Relaxed point defects in La2C3N6 (C2/c)

Each is one defect in a periodic cell, named by the atoms that it adds and removes. Nearby atoms may have rearranged, and its site needn't be the most stable one. Unless it was free, the lattice is the bulk crystal's, which may come from another functional.

C in place of one N atom (C25La16N47, charge -1), loosely relaxed in r2SCAN+rVV10:
88
Lattice="8.1872 -5.8101 -0.2183 8.1872 5.8101 -0.2183 -3.391 0 12.8834" pbc="T T T"
C 8.196 -0.037 -0.205
N 11.697 -1.939 0.162
N 7.607 -4.838 0.259
C 7.631 1.012 0.284
N 3.497 -1.94 0.358
La 13.538 0.006 0.942
N 10.961 0.763 1.036
La 9.461 -2.889 1.059
N 6.843 -2.155 1.145
La 9.428 2.869 1.068
La 5.438 0.037 1.163
N 2.748 0.781 1.232
N 6.829 3.748 1.174
C 10.388 -0.034 1.788
C 6.257 -2.94 1.894
C 6.255 2.929 1.9
C 2.177 -0.018 1.983
N 9.83 -0.841 2.52
N 5.674 -3.737 2.619
N 5.671 2.118 2.61
N 1.603 -0.821 2.709
N 13.078 -0.81 3.314
N 8.97 -3.726 3.412
N 9.006 2.081 3.443
N 4.916 -0.814 3.533
C 12.497 -0.011 4.035
C 8.397 -2.923 4.134
C 8.412 2.883 4.148
C 4.32 -0.016 4.241
La 9.321 0.007 4.825
N 11.915 0.782 4.787
La 5.225 -2.903 4.933
N 7.822 -2.124 4.885
La 5.23 2.915 4.932
N 7.821 3.682 4.886
La 1.122 -0.003 5.018
N 3.724 0.778 4.983
N 11.17 -1.933 5.632
N 7.081 -4.84 5.736
N 7.082 0.964 5.732
N 2.987 -1.937 5.843
C 6.494 -5.806 6.224
C 6.495 -0.001 6.221
C 2.403 -2.903 6.335
C 2.398 2.906 6.331
N 10.005 1.941 6.608
N 5.908 -0.968 6.709
N 5.907 4.848 6.711
N 1.814 1.935 6.811
La 11.857 -0.002 7.431
La 7.764 -2.906 7.515
N 9.256 -0.775 7.465
La 7.762 2.898 7.508
N 5.169 -3.683 7.566
La 3.676 -0.001 7.62
N 5.168 2.123 7.557
N 1.07 -0.772 7.663
C 8.668 0.019 8.213
C 4.582 -2.885 8.307
C 4.59 2.921 8.309
C 0.492 0.024 8.414
N 8.079 0.816 8.928
N 3.994 -2.082 9.018
N 4.013 3.722 9.029
N -0.084 0.826 9.135
N 11.375 0.815 9.747
N 7.282 -2.098 9.833
N 7.314 3.763 9.807
N 3.178 0.813 9.93
C 6.707 -2.91 10.547
C 10.787 0.013 10.464
C 6.742 2.946 10.52
C 2.603 0.011 10.656
N 10.201 -0.781 11.207
N 6.132 -3.716 11.286
La 7.544 -0.026 11.285
N 6.167 2.142 11.256
La 3.533 -2.889 11.376
N 2.016 -0.789 11.394
La 3.533 2.868 11.396
La -0.548 -0.01 11.502
N 9.48 1.934 12.074
N 5.374 -1.06 12.193
N 5.374 4.835 12.178
N 1.263 1.932 12.27
C 8.879 -2.908 12.548
C 8.886 2.903 12.548
C 4.795 5.808 12.66
